Relaxed structures: amorphous Sb29Ge11Se45Te15

A learned potential made each cell by melting and quenching, and DFT then relaxed it at 0 K.

A cell of the glass, with its volume free (Ge11Sb28Se44Te15), relaxed in r2SCAN+rVV10:
98
Lattice="14.581 0 0 0 14.581 0 0 0 14.581" pbc="T T T"
Ge 3.913 7.523 0.125
Ge 12.777 9.69 0.113
Sb 5.5 4.054 0.247
Sb 10.052 1.361 0.305
Se 7.89 5.079 0.623
Se 4.571 0.187 0.698
Te 12.482 7.194 0.716
Ge 7.101 9.462 0.705
Se 6.74 11.808 0.722
Sb 10.203 11.791 0.715
Te 1.546 6.964 1.026
Se 12.516 0.42 1.298
Ge 13.25 2.617 1.651
Se 12.553 11.355 1.797
Se 5.354 8.338 1.881
Se 2.861 11.393 1.945
Se 11.405 4.094 2.135
Se 9.042 9.383 2.106
Ge 10.141 7.086 2.234
Se 8.838 0.328 2.46
Sb 6.955 2.195 2.564
Se 4.881 4.848 2.644
Sb 2.253 3.973 2.744
Sb 7.534 6.076 2.969
Sb 2.505 13.854 2.951
Se 14.464 2.674 3.661
Sb 2.425 7.861 3.67
Sb 13.023 5.314 3.932
Se 4.955 13.568 3.91
Se 0.213 9.099 4.149
Ge 5.319 1.287 4.533
Sb 10.821 1.793 4.492
Se 3.035 2.004 4.451
Te 8.266 3.793 4.504
Se 11.19 7.313 4.527
Se 10.154 11.546 4.456
Se 1.816 5.566 4.773
Se 6.564 10.347 4.85
Se 1.231 12.749 5.045
Sb 7.933 12.579 5.304
Sb 4.117 11.056 5.452
Sb 11.908 13.35 5.509
Te 12.077 3.844 6.193
Te 5.155 5.168 6.17
Ge 10.002 5.658 6.22
Se 10.1 0.308 6.534
Se 3.326 8.682 6.496
Sb 0.844 9.667 6.666
Te 7.77 7.844 6.833
Sb 1.892 14.431 6.946
Te 6.147 1.082 6.999
Se 13.871 0.803 7.117
Sb 10.008 9.819 7.327
Te 14.343 7.135 7.381
Se 1.887 3.416 7.609
Ge 6.324 3.556 7.783
Te 12.542 11.567 7.788
Se 8.527 11.968 7.785
Te 4.49 12.545 7.902
Se 8.645 3.889 8.244
Sb 3.383 5.388 8.418
Se 10.944 6.464 8.579
Sb 6.602 9.919 8.69
Se 1.254 12.873 8.919
Sb 13.473 13.958 9.225
Sb 14.514 3.815 9.256
Sb 8.432 6.585 9.431
Se 5.117 3.96 9.81
Ge 0.058 7.676 9.891
Se 8.277 0.228 10.055
Se 5.373 7.879 10.08
Te 9.15 9.467 10.069
Se 1.463 9.583 10.086
Ge 3.744 12.137 10.614
Te 0.823 1.659 10.811
Te 11.232 2.403 10.784
Se 12.612 8.566 10.821
Sb 8.441 2.811 10.866
Sb 11.639 5.199 11.021
Te 4.601 0.178 11.115
Te 1.106 5.629 11.115
Se 6.162 11.371 11.17
Sb 14.005 10.699 11.346
Ge 5.666 9.183 11.997
Se 9.395 5.568 12.06
Sb 7.369 14.163 12.392
Sb 13.74 1.011 13.108
Se 4.575 5.857 13.181
Se 7.543 8.403 13.209
Se 3.646 9.409 13.232
Sb 3.102 1.207 13.331
Se 10.984 10.346 13.25
Se 10.257 13.846 13.388
Se 7.631 1.943 13.46
Se 0.325 9.974 13.66
Se 1.231 14.035 13.701
Se 14.419 3.259 14.254
Sb 4.238 12.227 14.512

A cell of the glass, with its volume free (Ge11Sb30Se46Te15), relaxed in r2SCAN+rVV10:
102
Lattice="14.795 0 0 0 14.795 0 0 0 14.795" pbc="T T T"
Se 7.089 12.376 0.186
Sb 9.923 1.549 0.392
Ge 12.861 4.275 0.388
Se 7.563 4.629 0.672
Sb 6.215 9.862 0.683
Se 4.056 0.553 0.825
Sb 9.459 11.782 1.024
Se 4.653 7.066 1.072
Se 14.458 5.86 1.258
Se 12.645 9.765 1.611
Te 13.869 13.642 1.629
Ge 1.481 4.327 1.679
Se 4.039 10.929 1.676
Se 10.375 14.059 1.763
Se 0.724 2.126 1.902
Sb 5.301 4.676 2.026
Se 9.152 7.615 2.102
Te 12.017 2.63 2.167
Te 7.396 1.753 2.599
Sb 1.742 13.28 2.553
Sb 2.761 7.73 2.784
Sb 8.653 4.298 3.045
Sb 11.936 7.742 3.133
Se 6.957 10.531 3.549
Sb 13.248 11.543 3.476
Se 2.507 5.218 3.623
Se 0.976 11.216 3.967
Se 6.587 5.409 4.233
Sb 8.004 8.196 4.304
Se 14.389 8.265 4.35
Sb 8.105 14.52 4.362
Se 12.051 0.239 4.503
Sb 1.791 0.61 4.524
Se 4.213 7.998 4.932
Sb 4.644 10.546 4.919
Te 10.64 9.506 4.986
Se 14.144 3.413 5.158
Se 6.229 0.394 6.077
Ge 10.236 0.469 6.085
Sb 14.064 0.841 6.076
Te 11.846 5.569 6.208
Se 3.03 13.704 6.157
Se 9.309 2.905 6.336
Ge 13.967 7.113 6.321
Te 9.65 12.438 6.577
Se 13.956 12.603 6.89
Se 1.263 6.135 7.029
Se 6.159 10.401 7.012
Ge 0.313 3.955 7.221
Ge 7.355 2.096 7.377
Sb 10.802 7.949 7.422
Ge 1.491 12.605 7.534
Te 1.979 9.998 7.758
Se 1.82 2.269 7.924
Te 5.379 3.674 7.964
Se 13.219 8.644 8.015
Se 4.846 7.056 8.103
Se 11.449 0.768 8.215
Sb 7.207 13.338 8.387
Sb 10.795 11.462 8.886
Sb 4.647 9.522 8.98
Se 13.533 3.903 9.06
Sb 12.829 13.569 9.129
Se 7.908 0.86 9.323
Se 8.496 5.82 9.501
Ge 6.065 5.634 9.581
Se 1.765 13.642 9.638
Se 7.604 9.407 9.778
Sb 0.41 6.614 10.159
Sb 0.675 2.599 10.296
Se 9.064 12.799 10.382
Se 5.462 12.573 10.493
Sb 1.807 11.232 10.712
Se 2.053 4.707 10.892
Te 13.856 10.71 10.91
Ge 8.713 7.672 10.963
Se 2.395 8.117 11.101
Se 11.048 8.107 11.066
Ge 5.997 2.595 11.2
Te 10.23 2.589 11.288
Sb 7.282 11.229 11.695
Se 3.782 1.435 11.835
Sb 11.951 4.705 11.951
Te 5.564 5.245 12.065
Se 14.01 7.013 12.518
Sb 10.824 0.238 12.721
Te 13.647 14.72 12.785
Se 4.753 9.601 13.149
Te 7.313 1.26 13.246
Se 13.7 3.219 13.207
Te 10.659 11.385 13.247
Se 8.201 7.687 13.283
Te 1.941 12.767 13.312
Sb 5.048 14.421 13.319
Sb 1.648 7.105 13.421
Sb 13.803 11.975 13.546
Sb 10.729 8.439 13.664
Sb 2.133 1.669 14.336
Se 10.917 5.372 14.344
Ge 2.977 10.579 14.36
Se 2.92 4.163 14.567
Se 1.037 9.3 14.76

A cell of the glass, with its volume free (Ge11Sb28Se44Te15), relaxed in r2SCAN+rVV10:
98
Lattice="14.5407 0 0 0 14.5407 0 0 0 14.5407" pbc="T T T"
Sb 1.423 4.033 0.369
Se 4.613 13.33 0.631
Ge 4.899 4.536 0.658
Sb 6.331 6.869 0.659
Se 1.75 1.48 0.763
Ge 12.014 7.678 0.875
Se 5.971 2.357 1.02
Se 10.886 2.32 1.068
Se 1.274 10.304 1.082
Se 4.731 9.186 1.252
Ge 6.667 10.674 1.294
Te 8.858 8.885 1.58
Te 13.781 4.643 2.228
Se 3.113 4.618 2.285
Sb 9.096 3.462 2.602
Sb 13.863 11.164 2.593
Sb 6.13 14.021 2.635
Sb 2.993 11.103 2.885
Ge 11.469 0.996 2.985
Te 10.376 13.229 3.014
Se 10.461 5.611 3.148
Se 6.605 5.996 3.146
Sb 1.113 7.069 3.113
Se 13.753 0.61 3.331
Ge 8.68 7.157 3.477
Se 6.534 11.624 3.633
Te 13.29 8.595 3.762
Se 3.817 14.526 3.81
Sb 0.468 2.792 4.106
Se 0.961 12.208 4.27
Se 2.749 9.087 4.579
Se 10.41 2.362 4.69
Sb 5.377 8.621 4.682
Se 6.359 2.685 4.904
Sb 10.169 10.346 4.932
Se 1.3 5.809 5.39
Ge 4.667 1.21 5.602
Se 8.797 8.147 5.621
Sb 9.274 14.434 5.651
Sb 13.264 5.65 5.868
Se 13.493 3.07 6.223
Se 4.945 6.583 6.29
Se 2.924 2.479 6.588
Se 8.78 4.824 6.607
Se 8.677 11.752 6.571
Te 12.3 10.202 6.789
Se 5.55 10.071 6.924
Sb 3.298 12.116 6.992
Te 11.712 14.37 7.046
Ge 7.287 3.058 7.088
Te 5.263 14.156 7.646
Se 1.824 8.679 7.946
Se 1.315 13.724 7.86
Se 8.216 1.189 8.06
Sb 4.389 8.172 8.29
Ge 2.876 0.877 8.378
Se 13.319 6.139 8.382
Sb 10.742 11.993 8.354
Sb 7.673 6.108 8.647
Te 5.574 4.19 8.801
Sb 0.766 4.414 8.857
Se 4.148 11.706 9.469
Te 9.935 8.875 10.008
Se 13.897 0.544 10.169
Sb 13.062 3.019 10.172
Ge 1.303 8.148 10.216
Se 2.752 2.048 10.344
Sb 7.231 9.605 10.255
Se 7.745 12.174 10.261
Te 9.405 4.733 10.484
Se 13.553 8.798 10.454
Sb 1.804 11.647 10.541
Se 12.655 11.884 10.703
Se 10.171 0.428 10.885
Se 1.654 5.866 10.896
Se 6.175 6.696 11.51
Te 6.37 0.721 11.619
Ge 12.229 14.031 11.594
Se 2.605 9.391 11.765
Sb 6.584 4.199 11.855
Ge 9.695 10.992 11.955
Sb 13.216 6.024 12.159
Sb 9.038 6.782 12.457
Sb 0.892 0.753 12.643
Sb 6.345 12.472 12.574
Se 13.57 3.413 12.697
Sb 13.915 10.211 12.673
Se 2.35 13.039 12.664
Se 7.581 9.783 12.856
Sb 8.823 1.125 13.043
Se 3.978 4.088 13.02
Se 11.2 5.791 13.817
Sb 4.326 1.203 13.882
Te 13.087 14.218 14
Te 0.057 7.5 14.139
Te 11.507 10.065 14.111
Se 8.042 4.866 14.158
Te 8.502 13.145 14.323

A cell of the glass, with its volume free (Ge11Sb30Se46Te15), relaxed in r2SCAN+rVV10:
102
Lattice="14.7892 0 0 0 14.7892 0 0 0 14.7892" pbc="T T T"
Sb 8.522 1.335 0.038
Se 13.517 2.553 0.203
Sb 6.56 10.86 0.373
Se 2.424 2.988 0.493
Sb 10.399 7.505 0.517
Sb 14.436 8.812 0.804
Se 2.892 11.973 0.821
Sb 2.641 14.621 0.779
Se 9.201 10.508 0.911
Se 11.169 5.041 0.97
Te 0.572 6.183 1.191
Se 7.735 4.334 1.341
Te 5.786 8.4 1.497
Se 6.491 14.581 2.056
Sb 5.562 3.155 2.158
Te 0.255 14.618 2.221
Sb 0.594 2.673 2.484
Se 12.496 8.662 2.602
Te 4.088 5.484 2.705
Te 1.909 9.536 2.717
Se 11.398 14.616 2.661
Sb 8.633 13.023 2.811
Ge 12.46 11.182 3.019
Ge 8.804 9.835 3.207
Sb 10.677 2.234 3.331
Te 8.616 7.231 3.412
Se 6.872 11.154 3.686
Sb 12.717 5.432 4.117
Se 2.801 2.429 4.172
Ge 6.383 0.396 4.324
Sb 1.365 12.221 4.377
Se 12.939 2.839 4.507
Se 10.407 11.054 4.496
Se 6.618 2.746 4.561
Te 1.334 7.544 4.562
Sb 5.796 5.898 4.968
Se 13.808 11.379 5.193
Se 8.329 14.15 5.298
Se 5.279 8.414 5.381
Se 4.662 13.923 5.367
Sb 10.444 6.838 5.546
Ge 2.86 0.664 5.722
Sb 13.758 8.479 5.931
Sb 9.751 1.626 6.061
Se 2.738 10.813 6.128
Se 0.97 14.142 6.208
Se 13.998 5.796 6.381
Se 11.73 0.175 6.875
Te 3.906 5.077 6.857
Te 8.498 5.393 6.93
Sb 3.261 7.809 6.896
Sb 0.685 2.5 7.677
Se 11.528 3.651 7.751
Se 3.138 1.643 7.887
Sb 3.311 12.324 8.132
Se 0.142 8.876 8.203
Se 10.335 11.02 8.42
Ge 6.844 10.751 8.631
Se 8.884 14.713 8.662
Sb 13.998 11.231 8.861
Se 4.523 10.253 9.208
Sb 11.951 1.524 9.254
Se 14.473 0.872 9.435
Se 1.428 4.282 9.399
Sb 10.029 5.099 9.406
Se 11.328 7.448 9.36
Se 7.55 8.575 9.55
Sb 6.515 14.361 9.7
Te 6.251 3.912 9.934
Ge 9.781 9.203 9.901
Se 1.408 12.116 9.939
Ge 9.688 12.817 9.872
Sb 14.1 5.681 9.965
Se 4.2 7.09 10.255
Sb 2.081 8.398 11.028
Se 13.506 9.922 11.046
Se 7.617 12.358 11.025
Se 11.565 13.453 11.179
Ge 6.825 1.745 11.326
Sb 3.354 0.127 11.445
Te 12.418 3.913 11.393
Sb 3.987 4.782 11.416
Se 0.692 6.44 12.076
Se 9.881 10.112 12.143
Te 9.231 2.282 12.243
Ge 11.986 11.308 12.238
Se 4.332 12.645 12.156
Se 6.379 9.704 12.78
Te 1.014 14.699 13.115
Sb 2.104 11.523 13.184
Te 5.04 1.67 13.252
Se 8.489 6.565 13.269
Sb 0.676 2.802 13.356
Se 2.702 9.032 13.496
Se 12.347 7.892 13.609
Ge 7.186 4.393 13.676
Se 4.826 5.805 13.751
Ge 6.404 7.636 13.886
Sb 13.248 5.386 14.195
Se 8.926 13.571 14.315
Te 12.915 11.919 14.533
Sb 11.171 14.774 14.779

A cell of the glass, with its volume free (Ge11Sb28Se44Te15), relaxed in r2SCAN+rVV10:
98
Lattice="14.6443 0 0 0 14.6443 0 0 0 14.6443" pbc="T T T"
Se 7.324 9.321 0.019
Sb 0.407 13.652 0.131
Sb 11.299 13.953 0.093
Se 3.059 14.094 0.12
Ge 8.317 11.402 0.643
Se 3.477 5.759 0.678
Te 8.561 4.708 0.873
Se 3.909 10.253 0.927
Ge 7.841 0.251 0.961
Sb 10.858 2.984 1.022
Ge 1.395 3.452 1.122
Sb 10.55 6.894 1.098
Se 14.244 1.437 1.342
Sb 1.037 7.642 1.285
Se 6.663 12.765 1.546
Te 13.068 8.839 1.619
Sb 5.153 3.731 2.025
Se 10.155 10.764 2.042
Se 10.025 14.504 2.229
Se 0.882 11.505 2.447
Se 3.087 2.29 2.628
Sb 3.421 11.919 2.926
Te 0.169 5.528 2.997
Te 6.574 1.34 3.194
Se 11.132 5.825 3.546
Se 7.601 8.133 3.81
Sb 0.026 0.998 3.905
Ge 9.09 10.011 4.009
Sb 9.115 2.317 4.155
Sb 13.107 7.579 4.172
Te 3.495 9.394 4.2
Se 13.01 13.587 4.225
Ge 0.208 12.116 4.645
Ge 2.718 6.134 4.732
Te 12.578 2.633 4.899
Se 7.659 11.56 5.029
Se 10.899 9.308 5.363
Sb 9.676 6.726 5.647
Se 2.174 12.887 5.678
Te 9.166 0.051 5.898
Sb 6.38 9.386 5.869
Se 14.262 10.23 5.894
Sb 5.009 3.524 5.959
Se 5.142 6.534 5.965
Te 8.187 4.089 6.072
Se 2.264 4.062 6.168
Te 4.752 0.675 6.403
Se 1.356 7.378 6.458
Sb 11.894 0.45 6.609
Sb 2.165 10.108 6.592
Se 11.995 5.714 6.68
Se 0.339 1.124 7.299
Se 8.183 8.666 7.734
Se 11.194 11.63 8.084
Sb 2.683 0.368 8.278
Sb 2.034 5.579 8.337
Te 5.956 11.785 8.277
Se 5.429 3.732 8.5
Sb 4.874 6.28 8.498
Sb 8.369 1.715 8.711
Ge 11.523 4.566 8.686
Se 11.044 2.158 8.757
Se 13.39 8.267 8.972
Te 0.426 12.078 9.293
Te 9.478 5.82 9.542
Sb 6.517 9.358 9.622
Sb 11.087 9.45 9.588
Sb 14.331 2.063 9.738
Se 13.656 4.613 9.738
Te 2.45 2.689 9.901
Se 8.834 14.073 9.933
Sb 12.369 12.878 10.009
Se 2.511 8.602 10.076
Sb 4.182 12.699 10.379
Se 5.096 0.454 10.688
Sb 0.068 9.537 10.782
Se 7.832 2.814 11.117
Se 8.331 10.547 11.088
Se 3.86 5.422 11.516
Ge 1.477 13.429 11.488
Se 12.038 10.872 11.643
Sb 7.425 0.374 11.934
Se 7.179 6.844 12.041
Sb 9.474 5.433 12.366
Sb 3.147 7.748 12.493
Se 5.315 11.585 12.453
Se 14.161 14.598 12.485
Ge 8.412 8.759 12.658
Se 10.628 7.876 12.836
Se 1.34 11.376 13.042
Te 0.47 7.087 13.189
Se 1.814 2.756 13.4
Se 10.77 1.551 13.482
Se 9.408 12.55 13.499
Ge 3.649 4.192 13.552
Ge 3.496 11.892 13.944
Se 5.571 2.937 14.182
Te 12.321 5.089 14.416

A cell of the glass, with its volume free (Ge11Sb30Se46Te15), relaxed in r2SCAN+rVV10:
102
Lattice="14.7476 0 0 0 14.7476 0 0 0 14.7476" pbc="T T T"
Ge 4.765 0.4 0.048
Se 2.766 5.5 0.09
Sb 1.141 0.906 0.51
Te 11.143 6.445 0.517
Ge 0.488 5.372 0.618
Se 7.285 5.216 0.711
Se 2.661 9.159 0.856
Se 6.644 1.571 1.017
Se 13.928 10.6 1.202
Se 7.163 12.463 1.156
Sb 12.201 3.007 1.316
Se 12.739 0.492 1.354
Ge 0.361 8.504 1.435
Sb 9.789 12.285 1.548
Te 3.328 13.773 1.805
Sb 8.945 6.513 2.304
Sb 4.17 3.361 2.378
Ge 7.324 14.528 2.399
Sb 6.953 9.544 2.646
Se 9.622 14.715 2.769
Se 1.662 2.814 2.895
Sb 14.295 6.246 3.026
Sb 14.738 13.002 3.122
Se 9.255 4.216 3.524
Se 9.239 10.442 3.496
Sb 3.799 1.025 3.978
Se 5.307 11.008 4.046
Te 12.222 12.063 4.128
Te 13.269 3.578 4.173
Se 1.858 6.147 4.17
Te 11.333 7.53 4.34
Se 6.521 7.602 4.438
Sb 1.911 9.114 4.513
Se 6.158 14.41 4.456
Se 14.677 0.297 4.775
Se 1.628 11.802 4.779
Te 4.52 3.879 5.322
Sb 12.164 14.705 5.342
Sb 10.993 4.901 5.352
Sb 1.701 3.832 5.566
Ge 5.428 9.331 5.678
Sb 8.173 1.193 5.909
Se 14.521 8.651 5.898
Sb 9.81 8.914 6.316
Sb 13.824 11.049 6.569
Te 9.002 13.319 6.607
Se 3.345 8.909 6.673
Ge 2.481 13.692 6.848
Se 4.739 12.69 7.292
Se 6.844 9.74 7.588
Se 2.564 1.466 7.746
Se 6.366 1.68 7.743
Se 10.226 2.041 7.706
Se 9.357 6.712 7.745
Se 11.648 10.084 7.839
Se 12.842 14.034 7.75
Se 1.841 5.439 7.87
Se 12.835 6.325 8.008
Sb 6.825 7.183 8.081
Se 13.708 2.706 8.375
Te 1.083 12.177 8.727
Sb 6.28 13.984 8.829
Sb 10.474 14.349 8.823
Ge 14.439 4.857 8.939
Sb 3.501 3.965 9.383
Sb 8.477 3.248 9.481
Sb 0.759 1.201 9.566
Sb 13.371 8.022 9.951
Se 4.326 9.85 10.094
Te 8.276 11.62 10.395
Se 3.629 6.385 10.463
Se 7.367 7.472 10.637
Te 4.398 0.148 10.792
Se 10.682 4.103 10.795
Se 8.526 1.105 11.012
Sb 2.791 11.772 10.966
Se 1.804 3.044 11.113
Te 14.591 5.788 11.307
Te 10.873 7.846 11.252
Ge 5.579 6.234 11.735
Se 12.574 0.948 11.851
Se 12.059 11.477 11.945
Ge 10.5 2.094 11.991
Sb 6.124 9.815 11.96
Te 6.449 3.836 12.063
Te 0.718 10.189 12.154
Ge 9.762 11.813 12.444
Sb 5.987 13.773 12.836
Se 0.733 14.022 13.201
Sb 8.928 5.077 13.468
Ge 2.554 7.648 13.464
Se 5.264 7.677 13.61
Sb 11.669 9.1 13.623
Te 4.51 11.524 13.746
Sb 12.556 13.786 13.651
Se 9.733 13.863 13.675
Se 14.42 7.317 14.108
Se 9.208 10.067 14.063
Se 9.799 2.659 14.191
Se 3.313 2.212 14.302
Se 14.24 3.385 14.386
Sb 1.407 11.455 14.557
